Relaxed structures from a DFT study of the Σ85 (760)[001] symmetric tilt grain boundary in fcc Rh

They can include metastable forms and reference structures, such as a clean host or a free molecule. Learned potentials proposed many of the starting structures, and made any amorphous part.

One form of the boundary (Rh142), relaxed in r2SCAN:
142
Lattice="3.8006 0 0 1.9003 17.52 0 0 0 29.5705" pbc="T T T"
Rh 4.751 14.112 0.183
Rh 2.85 1.959 0.295
Rh 4.751 16.792 0.252
Rh 2.85 4.647 0.415
Rh 2.85 7.327 0.662
Rh 2.85 10.006 1.178
Rh 2.85 12.668 1.455
Rh 0.95 0.51 1.614
Rh 2.85 15.343 1.577
Rh 0.95 3.193 1.669
Rh 0.95 5.899 1.835
Rh 0.95 8.593 2.288
Rh 4.751 11.234 2.705
Rh 4.751 13.894 2.895
Rh 4.751 16.586 2.946
Rh 2.85 1.758 2.97
Rh 2.85 4.447 3.055
Rh 2.85 7.137 3.268
Rh 2.85 9.8 3.896
Rh 2.85 12.445 4.211
Rh 0.95 0.331 4.297
Rh 0.95 3.003 4.323
Rh 2.85 15.149 4.283
Rh 0.95 5.702 4.427
Rh 0.95 8.431 5.085
Rh 4.751 10.978 5.548
Rh 2.85 1.609 5.645
Rh 4.751 13.715 5.623
Rh 4.751 16.441 5.639
Rh 2.85 4.265 5.67
Rh 2.85 6.898 5.775
Rh 0.95 0.254 6.983
Rh 0.95 2.917 6.983
Rh 0.95 5.573 6.983
Rh 2.85 9.439 6.983
Rh 2.85 12.303 6.983
Rh 2.85 15.054 6.983
Rh 2.85 6.898 8.191
Rh 2.85 1.609 8.321
Rh 2.85 4.265 8.296
Rh 4.751 13.715 8.344
Rh 4.751 16.441 8.328
Rh 4.751 10.978 8.418
Rh 0.95 8.431 8.881
Rh 0.95 5.702 9.539
Rh 0.95 3.003 9.643
Rh 0.95 0.331 9.669
Rh 2.85 15.149 9.683
Rh 2.85 12.445 9.755
Rh 2.85 9.8 10.071
Rh 2.85 7.137 10.698
Rh 2.85 4.447 10.911
Rh 2.85 1.758 10.996
Rh 4.751 16.586 11.021
Rh 4.751 13.894 11.072
Rh 4.751 11.234 11.261
Rh 0.95 8.593 11.678
Rh 0.95 5.899 12.131
Rh 0.95 3.193 12.297
Rh 0.95 0.51 12.352
Rh 2.85 15.343 12.389
Rh 2.85 12.668 12.511
Rh 2.85 10.006 12.788
Rh 2.85 7.327 13.304
Rh 2.85 4.647 13.551
Rh 2.85 1.959 13.671
Rh 4.751 16.792 13.714
Rh 4.751 14.112 13.783
Rh 4.751 11.435 13.972
Rh 0.95 8.76 14.376
Rh 0.95 6.085 14.78
Rh 0.95 0.728 15.037
Rh 0.95 3.408 14.968
Rh 2.85 15.561 15.08
Rh 2.85 12.873 15.2
Rh 2.85 10.193 15.447
Rh 2.85 7.514 15.964
Rh 2.85 4.852 16.24
Rh 2.85 2.177 16.362
Rh 4.751 17.01 16.399
Rh 4.751 14.327 16.454
Rh 4.751 11.621 16.62
Rh 4.751 8.927 17.073
Rh 0.95 6.286 17.49
Rh 0.95 0.934 17.731
Rh 0.95 3.626 17.68
Rh 2.85 13.073 17.84
Rh 2.85 15.762 17.755
Rh 2.85 10.383 18.054
Rh 2.85 7.72 18.681
Rh 2.85 5.075 18.997
Rh 2.85 2.371 19.068
Rh 4.751 14.517 19.108
Rh 4.751 17.189 19.082
Rh 4.751 11.818 19.212
Rh 4.751 9.089 19.87
Rh 0.95 6.542 20.333
Rh 0.95 1.079 20.424
Rh 0.95 3.805 20.408
Rh 2.85 15.911 20.43
Rh 2.85 13.255 20.455
Rh 2.85 10.622 20.56
Rh 2.85 2.466 21.768
Rh 2.85 5.217 21.768
Rh 2.85 8.081 21.768
Rh 4.751 11.947 21.768
Rh 4.751 14.603 21.768
Rh 4.751 17.266 21.768
Rh 2.85 10.622 22.976
Rh 0.95 1.079 23.113
Rh 0.95 3.805 23.129
Rh 2.85 13.255 23.082
Rh 2.85 15.911 23.106
Rh 0.95 6.542 23.203
Rh 4.751 9.089 23.666
Rh 4.751 11.818 24.324
Rh 4.751 14.517 24.428
Rh 2.85 2.371 24.468
Rh 2.85 5.075 24.54
Rh 4.751 17.189 24.455
Rh 2.85 7.72 24.856
Rh 2.85 10.383 25.483
Rh 2.85 13.073 25.696
Rh 0.95 0.934 25.806
Rh 2.85 15.762 25.781
Rh 0.95 3.626 25.857
Rh 0.95 6.286 26.046
Rh 4.751 8.927 26.463
Rh 4.751 11.621 26.917
Rh 4.751 14.327 27.083
Rh 4.751 17.01 27.137
Rh 2.85 2.177 27.174
Rh 2.85 4.852 27.296
Rh 2.85 7.514 27.573
Rh 2.85 10.193 28.089
Rh 2.85 12.873 28.337
Rh 0.95 0.728 28.499
Rh 2.85 15.561 28.456
Rh 0.95 3.408 28.568
Rh 0.95 6.085 28.757
Rh 0.95 8.76 29.161
Rh 4.751 11.435 29.565

One form of the boundary (Rh140), relaxed in r2SCAN:
140
Lattice="3.8006 0 0 1.9003 17.52 0 0 0 29.2397" pbc="T T T"
Rh 3.801 8.137 0.066
Rh 3.801 10.841 0.114
Rh 3.801 13.532 0.237
Rh 3.801 16.196 0.534
Rh 1.9 1.321 0.928
Rh 1.9 3.982 1.24
Rh 1.9 6.676 1.362
Rh 1.9 9.378 1.412
Rh 1.9 12.081 1.494
Rh 1.9 14.772 1.681
Rh 1.9 17.43 2.096
Rh 3.801 2.547 2.473
Rh 3.801 5.219 2.654
Rh 3.801 7.92 2.721
Rh 3.801 10.625 2.764
Rh 3.801 13.341 2.89
Rh 3.801 16.021 3.231
Rh 1.9 1.126 3.678
Rh 1.9 3.767 3.949
Rh 1.9 6.47 4.033
Rh 1.9 9.179 4.063
Rh 1.9 11.883 4.129
Rh 1.9 14.595 4.315
Rh 1.9 17.238 4.866
Rh 3.801 2.313 5.252
Rh 3.801 5.023 5.352
Rh 3.801 7.739 5.382
Rh 3.801 10.432 5.403
Rh 3.801 13.141 5.49
Rh 3.801 15.807 5.941
Rh 1.9 0.815 6.605
Rh 1.9 3.578 6.684
Rh 1.9 6.321 6.711
Rh 1.9 9.033 6.718
Rh 1.9 11.71 6.738
Rh 1.9 14.377 6.846
Rh 3.801 2.155 8.048
Rh 3.801 4.925 8.047
Rh 3.801 7.669 8.048
Rh 3.801 10.351 8.047
Rh 3.801 13.015 8.048
Rh 1.9 16.888 8.195
Rh 1.9 14.339 9.259
Rh 1.9 3.592 9.416
Rh 1.9 6.324 9.384
Rh 1.9 9.03 9.377
Rh 1.9 11.702 9.358
Rh 1.9 0.861 9.525
Rh 3.801 15.831 10.084
Rh 3.801 13.142 10.61
Rh 3.801 5.03 10.746
Rh 3.801 7.744 10.715
Rh 3.801 10.434 10.693
Rh 3.801 2.327 10.846
Rh 1.9 17.234 11.22
Rh 1.9 14.592 11.78
Rh 1.9 9.181 12.033
Rh 1.9 11.885 11.969
Rh 1.9 6.475 12.062
Rh 1.9 3.78 12.153
Rh 1.9 1.132 12.404
Rh 3.801 16.023 12.841
Rh 3.801 13.339 13.208
Rh 3.801 10.625 13.333
Rh 3.801 5.228 13.444
Rh 3.801 7.925 13.378
Rh 3.801 2.552 13.616
Rh 1.9 17.432 13.981
Rh 1.9 14.774 14.406
Rh 1.9 12.087 14.602
Rh 1.9 6.679 14.734
Rh 1.9 9.383 14.686
Rh 1.9 3.988 14.857
Rh 1.9 1.324 15.154
Rh 3.801 16.199 15.548
Rh 3.801 13.538 15.859
Rh 3.801 8.142 16.032
Rh 3.801 10.844 15.982
Rh 3.801 5.439 16.114
Rh 3.801 2.748 16.301
Rh 3.801 0.09 16.716
Rh 1.9 14.973 17.093
Rh 1.9 9.6 17.341
Rh 1.9 12.301 17.274
Rh 1.9 6.895 17.384
Rh 1.9 4.179 17.51
Rh 1.9 1.499 17.851
Rh 3.801 16.394 18.298
Rh 3.801 13.753 18.569
Rh 3.801 5.637 18.749
Rh 3.801 8.341 18.683
Rh 3.801 11.05 18.653
Rh 3.801 2.925 18.935
Rh 3.801 0.282 19.486
Rh 1.9 15.207 19.872
Rh 1.9 7.088 20.023
Rh 1.9 9.781 20.002
Rh 1.9 12.497 19.972
Rh 1.9 4.379 20.11
Rh 1.9 1.713 20.561
Rh 3.801 16.705 21.225
Rh 3.801 8.487 21.338
Rh 3.801 11.199 21.331
Rh 3.801 13.942 21.304
Rh 3.801 5.81 21.358
Rh 3.801 3.143 21.466
Rh 1.9 4.505 22.668
Rh 1.9 7.169 22.667
Rh 1.9 9.851 22.668
Rh 1.9 12.595 22.667
Rh 1.9 15.365 22.667
Rh 3.801 0.632 22.815
Rh 3.801 3.181 23.879
Rh 3.801 5.818 23.978
Rh 3.801 8.49 23.997
Rh 3.801 11.196 24.004
Rh 3.801 13.928 24.036
Rh 3.801 16.659 24.145
Rh 1.9 1.689 24.704
Rh 1.9 4.378 25.23
Rh 1.9 7.086 25.313
Rh 1.9 9.776 25.335
Rh 1.9 12.49 25.366
Rh 1.9 15.193 25.466
Rh 3.801 0.286 25.84
Rh 3.801 2.928 26.4
Rh 3.801 5.635 26.588
Rh 3.801 8.339 26.653
Rh 3.801 11.045 26.682
Rh 3.801 13.74 26.773
Rh 3.801 16.388 27.024
Rh 1.9 1.497 27.461
Rh 1.9 4.181 27.828
Rh 1.9 6.895 27.953
Rh 1.9 9.595 27.998
Rh 1.9 12.292 28.064
Rh 1.9 14.968 28.236
Rh 3.801 0.088 28.601
Rh 3.801 2.746 29.026
Rh 3.801 5.433 29.222

One form of the boundary (Rh144), relaxed in r2SCAN:
144
Lattice="3.8006 0 0 1.9003 17.52 0 0 0 29.9898" pbc="T T T"
Rh 3.801 10.815 0.048
Rh 3.801 13.475 0.184
Rh 3.801 16.159 0.455
Rh 1.9 1.361 0.906
Rh 1.9 4.045 1.177
Rh 1.9 6.705 1.314
Rh 1.9 9.369 1.376
Rh 1.9 12.037 1.453
Rh 1.9 14.718 1.632
Rh 1.9 17.422 1.963
Rh 3.801 2.604 2.398
Rh 3.801 5.265 2.625
Rh 3.801 7.926 2.717
Rh 3.801 10.596 2.763
Rh 3.801 13.266 2.857
Rh 3.801 15.973 3.072
Rh 1.9 1.184 3.565
Rh 1.9 3.829 3.903
Rh 1.9 6.481 4.057
Rh 1.9 9.16 4.102
Rh 1.9 11.836 4.144
Rh 1.9 14.517 4.262
Rh 1.9 17.22 4.508
Rh 3.801 2.388 5.119
Rh 3.801 5.038 5.398
Rh 3.801 7.729 5.453
Rh 3.801 10.414 5.47
Rh 3.801 13.077 5.515
Rh 3.801 15.774 5.639
Rh 1.9 1.02 6.344
Rh 1.9 3.577 6.748
Rh 1.9 6.302 6.808
Rh 1.9 9.014 6.821
Rh 1.9 11.685 6.833
Rh 1.9 14.335 6.87
Rh 1.9 16.975 6.98
Rh 3.801 2.032 8.178
Rh 3.801 4.903 8.178
Rh 3.801 7.633 8.178
Rh 3.801 10.335 8.178
Rh 3.801 12.99 8.178
Rh 3.801 15.646 8.178
Rh 1.9 16.975 9.376
Rh 1.9 6.302 9.548
Rh 1.9 9.014 9.535
Rh 1.9 11.685 9.523
Rh 1.9 14.335 9.486
Rh 1.9 3.577 9.608
Rh 1.9 1.02 10.012
Rh 3.801 15.774 10.717
Rh 3.801 13.077 10.841
Rh 3.801 7.729 10.903
Rh 3.801 10.414 10.886
Rh 3.801 5.038 10.958
Rh 3.801 2.388 11.237
Rh 1.9 17.22 11.848
Rh 1.9 14.517 12.094
Rh 1.9 11.836 12.212
Rh 1.9 6.481 12.299
Rh 1.9 9.16 12.254
Rh 1.9 3.829 12.453
Rh 1.9 1.184 12.791
Rh 3.801 15.973 13.284
Rh 3.801 13.266 13.499
Rh 3.801 7.926 13.639
Rh 3.801 10.596 13.593
Rh 3.801 5.265 13.731
Rh 3.801 2.604 13.958
Rh 1.9 17.422 14.393
Rh 1.9 14.718 14.724
Rh 1.9 12.037 14.903
Rh 1.9 6.705 15.042
Rh 1.9 9.369 14.98
Rh 1.9 4.045 15.179
Rh 1.9 1.361 15.45
Rh 3.801 16.159 15.901
Rh 3.801 13.475 16.172
Rh 3.801 10.815 16.308
Rh 3.801 5.483 16.448
Rh 3.801 8.151 16.371
Rh 3.801 2.802 16.627
Rh 3.801 0.098 16.957
Rh 1.9 14.916 17.393
Rh 1.9 12.255 17.62
Rh 1.9 9.594 17.712
Rh 1.9 6.924 17.758
Rh 1.9 4.254 17.851
Rh 1.9 1.547 18.067
Rh 3.801 16.336 18.56
Rh 3.801 13.691 18.898
Rh 3.801 5.684 19.139
Rh 3.801 8.36 19.097
Rh 3.801 11.039 19.052
Rh 3.801 3.003 19.257
Rh 3.801 0.3 19.503
Rh 1.9 15.132 20.114
Rh 1.9 9.791 20.448
Rh 1.9 12.482 20.393
Rh 1.9 4.443 20.51
Rh 1.9 7.106 20.465
Rh 1.9 1.746 20.634
Rh 3.801 16.5 21.339
Rh 3.801 13.943 21.743
Rh 3.801 5.835 21.828
Rh 3.801 8.506 21.816
Rh 3.801 11.218 21.803
Rh 3.801 3.185 21.865
Rh 3.801 0.545 21.975
Rh 1.9 1.874 23.173
Rh 1.9 4.53 23.173
Rh 1.9 7.185 23.173
Rh 1.9 9.887 23.173
Rh 1.9 12.617 23.173
Rh 1.9 15.488 23.173
Rh 3.801 0.545 24.371
Rh 3.801 3.185 24.481
Rh 3.801 5.835 24.518
Rh 3.801 8.506 24.53
Rh 3.801 11.218 24.543
Rh 3.801 13.943 24.603
Rh 3.801 16.5 25.007
Rh 1.9 1.746 25.711
Rh 1.9 4.443 25.836
Rh 1.9 7.106 25.881
Rh 1.9 9.791 25.898
Rh 1.9 12.482 25.953
Rh 1.9 15.132 26.231
Rh 3.801 0.3 26.843
Rh 3.801 3.003 27.089
Rh 3.801 5.684 27.207
Rh 3.801 8.36 27.249
Rh 3.801 11.039 27.294
Rh 3.801 13.691 27.447
Rh 3.801 16.336 27.786
Rh 1.9 1.547 28.279
Rh 1.9 4.254 28.494
Rh 1.9 6.924 28.588
Rh 1.9 9.594 28.633
Rh 1.9 12.255 28.726
Rh 1.9 14.916 28.952
Rh 3.801 0.098 29.388
Rh 3.801 2.802 29.719
Rh 3.801 5.483 29.898
Rh 3.801 8.151 29.975

One form of the boundary (Rh138), relaxed in r2SCAN:
138
Lattice="3.8006 0 0 1.9003 17.52 0 0 0 28.9081" pbc="T T T"
Rh 4.751 14.074 0.107
Rh 4.751 16.791 0.201
Rh 2.85 1.995 0.281
Rh 2.85 4.7 0.438
Rh 2.85 7.356 0.795
Rh 2.85 9.977 1.12
Rh 2.85 12.627 1.364
Rh 0.95 0.523 1.543
Rh 2.85 15.328 1.481
Rh 0.95 3.253 1.651
Rh 0.95 5.944 1.968
Rh 0.95 8.567 2.358
Rh 4.751 11.193 2.635
Rh 4.751 13.878 2.771
Rh 4.751 16.592 2.83
Rh 2.85 1.79 2.893
Rh 2.85 4.514 3.061
Rh 2.85 7.155 3.569
Rh 2.85 9.752 3.946
Rh 2.85 12.435 4.074
Rh 2.85 15.149 4.132
Rh 0.95 0.332 4.164
Rh 0.95 3.053 4.238
Rh 0.95 5.743 4.716
Rh 0.95 8.296 5.267
Rh 4.751 11.001 5.407
Rh 2.85 1.606 5.49
Rh 4.751 13.726 5.452
Rh 4.751 16.44 5.47
Rh 2.85 4.25 5.578
Rh 2.85 6.81 6.549
Rh 0.95 0.25 6.792
Rh 0.95 2.927 6.792
Rh 2.85 9.562 6.789
Rh 2.85 12.325 6.792
Rh 2.85 15.072 6.793
Rh 2.85 4.319 7.987
Rh 2.85 1.62 8.094
Rh 4.751 13.718 8.131
Rh 4.751 16.444 8.115
Rh 0.95 8.218 8.233
Rh 4.751 10.978 8.169
Rh 0.95 5.714 8.962
Rh 0.95 3.054 9.338
Rh 0.95 0.329 9.417
Rh 2.85 12.419 9.504
Rh 2.85 15.14 9.452
Rh 2.85 9.725 9.625
Rh 2.85 7.156 10.032
Rh 2.85 4.511 10.524
Rh 2.85 1.785 10.687
Rh 4.751 13.864 10.81
Rh 4.751 16.585 10.753
Rh 4.751 11.172 10.942
Rh 0.95 8.559 11.24
Rh 0.95 5.94 11.645
Rh 0.95 3.251 11.929
Rh 0.95 0.518 12.035
Rh 2.85 15.316 12.101
Rh 2.85 12.612 12.216
Rh 2.85 9.969 12.475
Rh 2.85 7.352 12.813
Rh 2.85 4.692 13.152
Rh 2.85 1.983 13.302
Rh 4.751 16.781 13.38
Rh 4.751 14.062 13.475
Rh 4.751 11.385 13.709
Rh 0.95 8.758 14.025
Rh 0.95 6.126 14.34
Rh 0.95 3.446 14.561
Rh 0.95 0.729 14.655
Rh 2.85 15.525 14.735
Rh 2.85 12.82 14.892
Rh 2.85 10.164 15.249
Rh 2.85 7.543 15.574
Rh 2.85 4.893 15.818
Rh 2.85 2.192 15.935
Rh 4.751 16.997 15.997
Rh 4.751 14.267 16.105
Rh 4.751 11.576 16.422
Rh 4.751 8.953 16.812
Rh 0.95 6.327 17.089
Rh 0.95 3.642 17.225
Rh 0.95 0.928 17.284
Rh 2.85 15.73 17.347
Rh 2.85 13.006 17.515
Rh 2.85 10.365 18.023
Rh 2.85 7.768 18.401
Rh 2.85 5.085 18.528
Rh 2.85 2.371 18.586
Rh 4.751 17.188 18.618
Rh 4.751 14.467 18.692
Rh 4.751 11.777 19.17
Rh 4.751 9.224 19.721
Rh 0.95 1.08 19.924
Rh 0.95 3.794 19.906
Rh 0.95 6.519 19.861
Rh 2.85 15.914 19.944
Rh 2.85 13.27 20.032
Rh 2.85 10.71 21.003
Rh 2.85 2.448 21.247
Rh 2.85 5.195 21.246
Rh 2.85 7.958 21.243
Rh 4.751 14.593 21.246
Rh 4.751 17.27 21.246
Rh 2.85 13.201 22.441
Rh 2.85 15.9 22.548
Rh 0.95 1.076 22.569
Rh 0.95 3.802 22.585
Rh 0.95 6.542 22.623
Rh 4.751 9.302 22.687
Rh 4.751 11.806 23.416
Rh 4.751 14.466 23.792
Rh 2.85 2.38 23.906
Rh 4.751 17.191 23.871
Rh 2.85 5.101 23.958
Rh 2.85 7.795 24.079
Rh 2.85 10.364 24.487
Rh 2.85 13.009 24.978
Rh 2.85 15.735 25.141
Rh 0.95 0.935 25.207
Rh 0.95 3.656 25.264
Rh 0.95 6.348 25.396
Rh 4.751 8.961 25.694
Rh 4.751 11.58 26.099
Rh 4.751 14.269 26.383
Rh 4.751 17.002 26.489
Rh 2.85 2.204 26.555
Rh 2.85 4.908 26.67
Rh 2.85 7.551 26.929
Rh 2.85 10.168 27.267
Rh 2.85 12.828 27.606
Rh 0.95 0.739 27.834
Rh 2.85 15.537 27.756
Rh 0.95 3.458 27.929
Rh 0.95 6.135 28.163
Rh 0.95 8.762 28.479
Rh 4.751 11.394 28.794

The cleaved cell (Rh142, net moment 14.5 μB), relaxed in r2SCAN:
142
Lattice="3.8006 0 0 1.9003 17.52 0 0 0 42.5705" pbc="T T F"
Rh 2.851 6.889 6.846
Rh 2.851 4.254 7.062
Rh 2.851 1.598 7.234
Rh 4.751 16.432 7.369
Rh 4.751 13.722 7.519
Rh 4.751 10.996 7.73
Rh 0.951 8.32 7.954
Rh 0.951 5.66 8.154
Rh 0.951 3.002 8.358
Rh 0.951 0.334 8.495
Rh 2.851 15.162 8.627
Rh 2.851 12.461 8.8
Rh 2.851 9.772 9.042
Rh 2.851 7.11 9.409
Rh 2.851 4.443 9.652
Rh 2.851 1.777 9.822
Rh 4.751 16.619 9.951
Rh 4.751 13.928 10.092
Rh 4.751 11.241 10.301
Rh 0.951 8.559 10.605
Rh 0.951 5.89 10.887
Rh 0.951 3.219 11.102
Rh 0.951 0.544 11.242
Rh 2.851 15.379 11.36
Rh 2.851 12.681 11.522
Rh 2.851 9.981 11.749
Rh 2.851 7.305 12.083
Rh 2.851 4.644 12.32
Rh 2.851 1.976 12.486
Rh 4.751 16.817 12.603
Rh 4.751 14.127 12.725
Rh 4.751 11.427 12.92
Rh 0.951 8.735 13.253
Rh 0.951 6.071 13.569
Rh 0.951 3.421 13.786
Rh 0.951 0.755 13.912
Rh 2.851 15.59 14.008
Rh 2.851 12.889 14.151
Rh 2.851 10.181 14.375
Rh 2.851 7.499 14.803
Rh 2.851 4.858 15.076
Rh 2.851 2.204 15.225
Rh 4.751 17.041 15.306
Rh 4.751 14.348 15.388
Rh 4.751 11.622 15.554
Rh 4.751 8.917 15.939
Rh 0.951 6.28 16.313
Rh 0.951 3.638 16.523
Rh 0.951 0.956 16.606
Rh 2.851 15.784 16.658
Rh 2.851 13.083 16.758
Rh 2.851 10.362 16.968
Rh 2.851 7.705 17.536
Rh 2.851 5.088 17.868
Rh 2.851 2.398 17.954
Rh 4.751 14.537 18.026
Rh 4.751 17.22 17.989
Rh 4.751 11.827 18.129
Rh 4.751 9.108 18.7
Rh 0.951 6.565 19.217
Rh 0.951 1.113 19.322
Rh 0.951 3.834 19.3
Rh 2.851 15.94 19.335
Rh 2.851 13.271 19.364
Rh 2.851 10.622 19.466
Rh 2.851 2.5 20.668
Rh 2.851 5.245 20.668
Rh 2.851 8.074 20.664
Rh 4.751 11.958 20.664
Rh 4.751 14.623 20.663
Rh 4.751 17.297 20.666
Rh 2.851 10.617 21.865
Rh 0.951 1.109 22.024
Rh 2.851 13.266 21.976
Rh 2.851 15.936 22.006
Rh 0.951 3.829 22.05
Rh 0.951 6.56 22.136
Rh 4.751 9.11 22.653
Rh 4.751 11.823 23.207
Rh 4.751 14.537 23.311
Rh 2.851 2.398 23.391
Rh 4.751 17.22 23.354
Rh 2.851 5.088 23.476
Rh 2.851 7.702 23.806
Rh 2.851 10.355 24.356
Rh 2.851 13.082 24.566
Rh 0.951 0.959 24.719
Rh 2.851 15.786 24.663
Rh 0.951 3.639 24.808
Rh 0.951 6.277 25.022
Rh 4.751 8.912 25.409
Rh 4.751 11.615 25.786
Rh 4.751 14.341 25.955
Rh 4.751 17.032 26.047
Rh 2.851 2.194 26.135
Rh 2.851 4.85 26.288
Rh 2.851 7.494 26.563
Rh 2.851 10.171 26.954
Rh 2.851 12.88 27.181
Rh 2.851 15.589 27.322
Rh 0.951 0.758 27.422
Rh 0.951 3.424 27.552
Rh 0.951 6.071 27.761
Rh 0.951 8.733 28.086
Rh 4.751 11.429 28.396
Rh 4.751 14.133 28.588
Rh 4.751 16.821 28.719
Rh 2.851 1.977 28.845
Rh 2.851 4.64 29.022
Rh 2.851 7.3 29.276
Rh 2.851 9.978 29.601
Rh 2.851 12.672 29.842
Rh 2.851 15.366 30.009
Rh 0.951 0.531 30.138
Rh 0.951 3.204 30.286
Rh 0.951 5.872 30.484
Rh 0.951 8.539 30.76
Rh 4.751 11.227 31.026
Rh 4.751 13.923 31.227
Rh 4.751 16.613 31.376
Rh 2.851 1.776 31.518
Rh 2.851 4.455 31.7
Rh 2.851 7.124 31.938
Rh 2.851 9.79 32.232
Rh 2.851 12.471 32.474
Rh 2.851 15.165 32.653
Rh 0.951 0.33 32.793
Rh 0.951 3.005 32.95
Rh 0.951 5.675 33.158
Rh 0.951 8.332 33.488
Rh 4.751 11.009 33.748
Rh 4.751 13.707 33.957
Rh 4.751 16.403 34.119
Rh 2.851 1.561 34.259
Rh 2.851 4.226 34.433
Rh 2.851 6.888 34.598
Rh 2.851 9.546 34.811
Rh 2.851 12.259 35.046
Rh 2.851 14.971 35.23
Rh 0.951 0.152 35.38
Rh 0.951 2.825 35.54
Rh 0.951 5.471 35.725

The cleaved cell (Rh142, net moment 5.6 μB), relaxed in r2SCAN:
142
Lattice="3.8006 0 0 1.9003 17.52 0 0 0 42.5705" pbc="T T F"
Rh 2.851 14.971 6.507
Rh 2.851 12.285 6.67
Rh 2.851 9.574 6.898
Rh 2.851 6.887 7.166
Rh 2.851 4.226 7.405
Rh 2.851 1.561 7.583
Rh 4.751 16.406 7.667
Rh 4.751 13.706 7.764
Rh 4.751 11.015 7.966
Rh 0.951 8.336 8.215
Rh 0.951 5.663 8.488
Rh 0.951 2.992 8.699
Rh 0.951 0.322 8.847
Rh 2.851 15.172 9.06
Rh 2.851 12.472 9.243
Rh 2.851 9.775 9.474
Rh 2.851 7.102 9.751
Rh 2.851 4.44 9.993
Rh 2.851 1.784 10.175
Rh 4.751 16.637 10.326
Rh 4.751 13.94 10.477
Rh 4.751 11.232 10.683
Rh 0.951 8.538 10.961
Rh 0.951 5.873 11.238
Rh 0.951 3.21 11.448
Rh 0.951 0.536 11.58
Rh 2.851 15.37 11.714
Rh 2.851 12.674 11.872
Rh 2.851 9.978 12.104
Rh 2.851 7.303 12.416
Rh 2.851 4.639 12.664
Rh 2.851 1.973 12.841
Rh 4.751 16.815 12.974
Rh 4.751 14.126 13.111
Rh 4.751 11.42 13.305
Rh 0.951 8.728 13.62
Rh 0.951 6.07 13.929
Rh 0.951 3.423 14.145
Rh 0.951 0.756 14.269
Rh 2.851 15.592 14.389
Rh 2.851 12.884 14.53
Rh 2.851 10.173 14.755
Rh 2.851 7.493 15.15
Rh 2.851 4.852 15.422
Rh 2.851 2.198 15.576
Rh 4.751 14.339 15.75
Rh 4.751 17.036 15.66
Rh 4.751 11.614 15.917
Rh 4.751 8.912 16.29
Rh 0.951 6.278 16.666
Rh 0.951 3.638 16.881
Rh 0.951 0.956 16.968
Rh 2.851 15.785 17.035
Rh 2.851 13.08 17.138
Rh 2.851 10.35 17.35
Rh 2.851 7.696 17.906
Rh 2.851 5.085 18.226
Rh 2.851 2.398 18.312
Rh 4.751 14.538 18.393
Rh 4.751 17.222 18.351
Rh 4.751 11.824 18.497
Rh 4.751 9.109 19.056
Rh 0.951 6.563 19.575
Rh 0.951 1.111 19.678
Rh 0.951 3.831 19.655
Rh 2.851 13.267 19.729
Rh 2.851 15.937 19.695
Rh 2.851 10.621 19.837
Rh 2.851 2.499 21.029
Rh 2.851 5.243 21.027
Rh 2.851 8.072 21.033
Rh 4.751 11.956 21.04
Rh 4.751 14.622 21.037
Rh 4.751 17.296 21.032
Rh 2.851 10.616 22.237
Rh 2.851 13.268 22.341
Rh 0.951 1.109 22.382
Rh 0.951 3.829 22.406
Rh 2.851 15.937 22.367
Rh 0.951 6.558 22.493
Rh 4.751 9.103 22.997
Rh 4.751 11.823 23.576
Rh 2.851 2.397 23.747
Rh 4.751 14.534 23.677
Rh 4.751 17.216 23.713
Rh 2.851 5.09 23.832
Rh 2.851 7.71 24.173
Rh 2.851 10.366 24.74
Rh 2.851 13.081 24.945
Rh 2.851 15.783 25.04
Rh 0.951 0.957 25.08
Rh 0.951 3.639 25.164
Rh 0.951 6.279 25.375
Rh 4.751 8.914 25.76
Rh 4.751 11.622 26.15
Rh 4.751 14.347 26.314
Rh 4.751 17.037 26.401
Rh 2.851 2.201 26.485
Rh 2.851 4.857 26.634
Rh 2.851 7.5 26.913
Rh 2.851 10.176 27.334
Rh 2.851 12.88 27.557
Rh 2.851 15.585 27.701
Rh 0.951 0.758 27.775
Rh 0.951 3.424 27.906
Rh 0.951 6.073 28.123
Rh 0.951 8.737 28.456
Rh 4.751 11.432 28.782
Rh 4.751 14.131 28.971
Rh 4.751 16.823 29.082
Rh 2.851 1.981 29.196
Rh 2.851 4.646 29.367
Rh 2.851 7.303 29.613
Rh 2.851 9.981 29.957
Rh 2.851 12.678 30.186
Rh 2.851 15.373 30.359
Rh 0.951 0.541 30.472
Rh 0.951 3.216 30.623
Rh 0.951 5.893 30.839
Rh 0.951 8.563 31.128
Rh 4.751 11.24 31.411
Rh 4.751 13.916 31.608
Rh 4.751 16.599 31.729
Rh 2.851 1.767 31.867
Rh 2.851 4.451 32.043
Rh 2.851 7.137 32.287
Rh 2.851 9.794 32.668
Rh 2.851 12.475 32.911
Rh 0.951 0.333 33.133
Rh 2.851 15.17 33.086
Rh 0.951 3.001 33.287
Rh 0.951 5.667 33.496
Rh 0.951 8.313 33.773
Rh 4.751 11.009 33.983
Rh 4.751 13.752 34.188
Rh 4.751 16.441 34.383
Rh 2.851 1.583 34.593
Rh 2.851 4.236 34.775
Rh 2.851 6.859 34.9
Rh 0.951 0.176 35.702
Rh 0.951 2.813 35.884
Rh 0.951 5.459 36.063
